Relaxed crystal structures

Cu2HgS2 (P-4m2), relaxed in r2SCAN:
{"group": "P-4m2", "cell": {"a": 3.847, "c": 6.459}, "sites": [["Hg", "1a", 0, 0, 0], ["Cu", "1d", 0, 0, 0.5], ["Cu", "1c", 0.5, 0.5, 0.5], ["S", "2g", 0, 0.5, 0.2877]]}

Cu2HgS2 (C2/m), relaxed in r2SCAN:
{"group": "C2/m", "cell": {"a": 4.946, "b": 6.142, "c": 6.253, "beta": 90.71}, "sites": [["Hg", "2a", 0, 0, 0], ["Cu", "4h", 0, 0.2089, 0.5], ["S", "4i", 0.6942, 0, 0.2933]]}

Cu3HgGaS4 (Cm), relaxed in r2SCAN:
{"group": "Cm", "cell": {"a": 7.933, "b": 7.714, "c": 6.821, "beta": 124.73}, "sites": [["Cu", "2a", 0, 0, 0], ["Cu", "4b", 0.1294, 0.2556, 0.8514], ["Hg", "2a", 0.1708, 0, 0.4498], ["Ga", "2a", 0.6147, 0, 0.3336], ["S", "2a", 0.5375, 0, 0.6126], ["S", "2a", 0.9654, 0, 0.6134], ["S", "4b", 0.4761, 0.2195, 0.0559]]}

Cu3CdGaS4 (Fmm2), relaxed in r2SCAN:
{"group": "Fmm2", "cell": {"a": 7.655, "b": 7.744, "c": 11.323}, "sites": [["Cu", "4a", 0, 0, 0], ["Cu", "8b", 0.25, 0.25, 0.0174], ["Cd", "4a", 0, 0, 0.7607], ["Ga", "4a", 0, 0, 0.2714], ["S", "8c", 0, 0.228, 0.1401], ["S", "8d", 0.2292, 0, 0.4028]]}

CuHgNb2S4 (R3m), relaxed in r2SCAN:
{"group": "R3m", "cell": {"a": 3.363, "c": 47.504}, "sites": [["Hg", "3a", 0, 0, 0], ["S", "3a", 0, 0, 0.0657], ["Nb", "3a", 0, 0, 0.7645], ["S", "3a", 0, 0, 0.1317], ["Cu", "3a", 0, 0, 0.8249], ["S", "3a", 0, 0, 0.8709], ["Nb", "3a", 0, 0, 0.237], ["S", "3a", 0, 0, 0.9357]]}

KCuHgS2 (P21/m), relaxed in r2SCAN:
{"group": "P2_1/m", "cell": {"a": 8.479, "b": 4.077, "c": 8.97, "beta": 118.17}, "sites": [["Hg", "2e", 0.1947, 0.25, -0.0019], ["S", "2e", 0.2613, 0.25, 0.2793], ["S", "2e", 0.1306, 0.25, 0.7113], ["Cu", "2e", -0.0093, 0.25, 0.2718], ["K", "2e", 0.6827, 0.25, 0.4336]]}

Cu6Hg2Zn3S9 (I-4m2), relaxed in r2SCAN:
{"group": "I-4m2", "cell": {"a": 3.875, "c": 49.824}, "sites": [["Zn", "2a", 0, 0, 0], ["Hg", "4e", 0, 0, 0.4407], ["Zn", "4e", 0, 0, 0.1187], ["Cu", "4e", 0, 0, 0.3326], ["Cu", "4e", 0, 0, 0.219], ["Cu", "4e", 0, 0, 0.2778], ["S", "4f", 0, 0.5, 0.0262], ["S", "4f", 0, 0.5, 0.9076], ["S", "4f", 0, 0.5, 0.1451], ["S", "4f", 0, 0.5, 0.8045], ["S", "2c", 0, 0.5, 0.25]]}

Cu4Hg2Cd5S9 (C2), relaxed in r2SCAN:
{"group": "C2", "cell": {"a": 5.814, "b": 5.77, "c": 26.569, "beta": 95.24}, "sites": [["Cu", "4c", 0.179, 0, 0.532], ["Cu", "4c", 0.2191, 0.0737, 0.4347], ["Hg", "4c", 0.0485, 0.4725, 0.1146], ["Cd", "2a", 0, 0.9721, 0], ["Cd", "4c", 0.0948, 0.9722, 0.2291], ["Cd", "4c", 0.1539, 0.4741, 0.3427], ["S", "2b", 0, 0.6715, 0.5], ["S", "4c", 0.1049, 0.2498, 0.5988], ["S", "4c", 0.1286, 0.7196, 0.7139], ["S", "4c", 0.1778, 0.2228, 0.8273], ["S", "4c", 0.2263, 0.7221, 0.9434]]}

Cu4HgCdS4 (C2), relaxed in r2SCAN:
{"group": "C2", "cell": {"a": 5.734, "b": 5.773, "c": 22.905, "beta": 90.56}, "sites": [["Cu", "4c", 0.159, 0, 0.3084], ["Cu", "4c", 0.1661, 0.5013, 0.4621], ["Cu", "4c", 0.2328, 0.5902, 0.3484], ["Cu", "4c", 0.2456, 0.9233, 0.4232], ["Hg", "4c", 0.2479, 0.4569, 0.9325], ["Cd", "4c", 0.2431, 0.9722, 0.7987], ["S", "2a", 0, 0.7083, 0], ["S", "2b", 0, 0.8257, 0.5], ["S", "4c", 0.0096, 0.2124, 0.1355], ["S", "4c", 0.0169, 0.6879, 0.7306], ["S", "4c", 0.0669, 0.2529, 0.3837]]}
